Relaxed structures: Mo5Al2C2N

Hydrostatic pressure was applied to Mo5Al2C2N. The atoms and the lattice relaxed at each pressure.

Mo5Al2C2N (R-3m), at 5 GPa, relaxed in r2SCAN (VASP):
{"group": "R-3m", "cell": {"a": 2.968, "c": 48.757}, "sites": [["Al", "6c", 0, 0, 0.0965], ["C", "6c", 0, 0, 0.3605], ["Mo", "3a", 0, 0, 0], ["Mo", "6c", 0, 0, 0.1928], ["Mo", "6c", 0, 0, 0.2821], ["N", "3b", 0, 0, 0.5]]}

Mo5Al2C2N (R-3m), at 5 GPa, relaxed in PBEsol (VASP):
{"group": "R-3m", "cell": {"a": 2.969, "c": 48.039}, "sites": [["Al", "6c", 0, 0, 0.0968], ["C", "6c", 0, 0, 0.3605], ["Mo", "3a", 0, 0, 0], ["Mo", "6c", 0, 0, 0.1921], ["Mo", "6c", 0, 0, 0.2822], ["N", "3b", 0, 0, 0.5]]}

Mo5Al2C2N (R-3m), at 10 GPa, relaxed in r2SCAN (VASP):
{"group": "R-3m", "cell": {"a": 2.937, "c": 48.753}, "sites": [["Al", "6c", 0, 0, 0.0964], ["C", "6c", 0, 0, 0.3606], ["Mo", "3a", 0, 0, 0], ["Mo", "6c", 0, 0, 0.1932], ["Mo", "6c", 0, 0, 0.2818], ["N", "3b", 0, 0, 0.5]]}

Mo5Al2C2N (R-3m), at 10 GPa, relaxed in PBEsol (VASP):
{"group": "R-3m", "cell": {"a": 2.948, "c": 47.818}, "sites": [["Al", "6c", 0, 0, 0.0968], ["C", "6c", 0, 0, 0.3606], ["Mo", "3a", 0, 0, 0], ["Mo", "6c", 0, 0, 0.1923], ["Mo", "6c", 0, 0, 0.2818], ["N", "3b", 0, 0, 0.5]]}

Mo5Al2C2N (R-3m), at 15 GPa, relaxed in r2SCAN (VASP):
{"group": "R-3m", "cell": {"a": 2.882, "c": 49.451}, "sites": [["Al", "6c", 0, 0, 0.0966], ["C", "6c", 0, 0, 0.3609], ["Mo", "3a", 0, 0, 0], ["Mo", "6c", 0, 0, 0.1936], ["Mo", "6c", 0, 0, 0.2804], ["N", "3b", 0, 0, 0.5]]}

Mo5Al2C2N (R-3m), at 15 GPa, relaxed in PBEsol (VASP):
{"group": "R-3m", "cell": {"a": 2.927, "c": 47.64}, "sites": [["Al", "6c", 0, 0, 0.0968], ["C", "6c", 0, 0, 0.3607], ["Mo", "3a", 0, 0, 0], ["Mo", "6c", 0, 0, 0.1925], ["Mo", "6c", 0, 0, 0.2815], ["N", "3b", 0, 0, 0.5]]}
